Relaxed crystal structures

Ba3Sr2Ge3 (I4cm), relaxed in r2SCAN:
{"group": "I4cm", "cell": {"a": 8.424, "c": 16.257}, "sites": [["Ba", "4a", 0, 0, 0], ["Ba", "8c", 0.1809, 0.6809, 0.1505], ["Sr", "8c", 0.1793, 0.6793, 0.8685], ["Ge", "4a", 0, 0, 0.2662], ["Ge", "8c", 0.3919, 0.8919, 0.0041]]}

Ba3Sr2Ge3 (I-42m), relaxed in r2SCAN:
{"group": "I-42m", "cell": {"a": 8.431, "c": 16.193}, "sites": [["Ba", "4d", 0, 0.5, 0.25], ["Sr", "8i", 0.1758, 0.1758, 0.8908], ["Ba", "8i", 0.1825, 0.1825, 0.6077], ["Ge", "4c", 0, 0.5, 0], ["Ge", "8i", 0.3921, 0.3921, 0.7468]]}

Sr3Ca2Ge3 (I4cm), relaxed in r2SCAN:
{"group": "I4cm", "cell": {"a": 8.012, "c": 15.274}, "sites": [["Sr", "4a", 0, 0, 0], ["Sr", "8c", 0.1792, 0.6792, 0.1506], ["Ca", "8c", 0.1788, 0.6788, 0.8713], ["Ge", "4a", 0, 0, 0.265], ["Ge", "8c", 0.3864, 0.8864, 0.0038]]}

Ca3La2Ge3 (P63/mcm), relaxed in PBE:
{"group": "P6_3/mcm", "cell": {"a": 8.753, "c": 7.259}, "sites": [["Ca", "6g", 0.2609, 0, 0.25], ["La", "4d", "1/3", "2/3", 0], ["Ge", "6g", 0.6101, 0, 0.25]]}

Ba3La2Ge3 (P63/mcm), relaxed in PBE:
{"group": "P6_3/mcm", "cell": {"a": 9.353, "c": 7.455}, "sites": [["Ba", "6g", 0.2537, 0, 0.25], ["La", "4d", "1/3", "2/3", 0], ["Ge", "6g", 0.5918, 0, 0.25]]}

Ba3Sr2Ge3 (Fmmm), relaxed in r2SCAN:
{"group": "Fmmm", "cell": {"a": 11.917, "b": 11.952, "c": 16.184}, "sites": [["Ba", "8e", 0.25, 0.25, 0], ["Sr", "16n", 0.1794, 0, 0.1387], ["Ba", "16m", 0, 0.3194, 0.1443], ["Ge", "8f", 0.25, 0.25, 0.25], ["Ge", "8g", 0.3911, 0, 0], ["Ge", "8h", 0, 0.1073, 0]]}

Y3Os2Ge3 (Cmcm), relaxed in PBE:
{"group": "Cmcm", "cell": {"a": 4.285, "b": 10.876, "c": 13.921}, "sites": [["Y", "4c", 0, 0.1466, 0.25], ["Y", "8f", 0, 0.4231, 0.1139], ["Os", "8f", 0, 0.2865, 0.5837], ["Ge", "4c", 0, 0.8337, 0.25], ["Ge", "8f", 0, 0.1163, 0.0401]]}

Ra2Ba3Ge3 (Fmmm), relaxed in r2SCAN:
{"group": "Fmmm", "cell": {"a": 12.254, "b": 12.233, "c": 16.926}, "sites": [["Ba", "8e", 0.25, 0.25, 0], ["Ra", "16n", 0.1821, 0, 0.1428], ["Ba", "16m", 0, 0.3171, 0.1393], ["Ge", "8f", 0.25, 0.25, 0.25], ["Ge", "8g", 0.3943, 0, 0], ["Ge", "8h", 0, 0.1082, 0]]}

Ba3Sr2Ge3 (Ima2), relaxed in r2SCAN:
{"group": "Ima2", "cell": {"a": 16.172, "b": 8.467, "c": 8.429}, "sites": [["Ba", "4b", 0.25, 0.4946, 0], ["Sr", "8c", 0.1127, 0.821, 0.178], ["Ba", "8c", 0.1057, 0.1793, 0.8164], ["Ge", "4a", 0, 0, 0.4878], ["Ge", "4b", 0.25, 0.1001, 0.1072], ["Ge", "4b", 0.25, 0.884, 0.8904]]}

Ba3Sr2Ge3 (Ima2), relaxed in PBE:
{"group": "Ima2", "cell": {"a": 16.357, "b": 8.448, "c": 8.42}, "sites": [["Ba", "4b", 0.25, 0.4975, 0], ["Sr", "8c", 0.11, 0.8225, 0.1769], ["Ba", "8c", 0.105, 0.1781, 0.8187], ["Ge", "4a", 0, 0, 0.4899], ["Ge", "4b", 0.25, 0.1016, 0.1086], ["Ge", "4b", 0.25, 0.8841, 0.8902]]}

Ba3Sr2Ge3 (Fmm2), relaxed in r2SCAN:
{"group": "Fmm2", "cell": {"a": 11.861, "b": 11.836, "c": 16.484}, "sites": [["Sr", "8b", 0.25, 0.25, 0], ["Sr", "8d", 0.1801, 0, 0.1293], ["Ba", "8d", 0.1829, 0, 0.8531], ["Ba", "8c", 0, 0.3191, 0.1343], ["Ba", "8c", 0, 0.3182, 0.8512], ["Ge", "8b", 0.25, 0.25, 0.2366], ["Ge", "8d", 0.3889, 0, 0.992], ["Ge", "8c", 0, 0.1106, 0.9966]]}

Ba3Sr2Ge3 (Cmcm), relaxed in r2SCAN:
{"group": "Cmcm", "cell": {"a": 5.029, "b": 13.608, "c": 17.334}, "sites": [["Ba", "4c", 0, 0.1424, 0.25], ["Ba", "8f", 0, 0.4394, 0.1146], ["Sr", "8f", 0, 0.2773, 0.5816], ["Ge", "4c", 0, 0.811, 0.25], ["Ge", "8f", 0, 0.087, 0.0346]]}

Ba3Sr2Ge3 (P1), relaxed in r2SCAN:
{"group": "P1", "cell": {"a": 8.441, "b": 8.455, "c": 10.067, "alpha": 65.23, "beta": 64.87, "gamma": 90.15}, "sites": [["Ba", "1a", 0.995, 0.495, 0.01], ["Ba", "1a", 0.4631, 0.9577, 0.0727], ["Ba", "1a", 0.8004, 0.4362, 0.7485], ["Ba", "1a", 0.4508, 0.8072, 0.7466], ["Ba", "1a", 0.941, 0.9467, 0.7466], ["Ba", "1a", 0.151, 0.5117, 0.3226], ["Sr", "1a", 0.0125, 0.0309, 0.3065], ["Sr", "1a", 0.6664, 0.6546, 0.3134], ["Sr", "1a", 0.3093, 0.2892, 0.7593], ["Sr", "1a", 0.5295, 0.1674, 0.3106], ["Ge", "1a", 0.7203, 0.236, 0.5236], ["Ge", "1a", 0.2431, 0.7338, 0.528], ["Ge", "1a", 0.0866, 0.8724, 0.0399], ["Ge", "1a", 0.8753, 0.0924, 0.0315], ["Ge", "1a", 0.3699, 0.363, 0.0418], ["Ge", "1a", 0.5902, 0.5833, 0.0356]]}
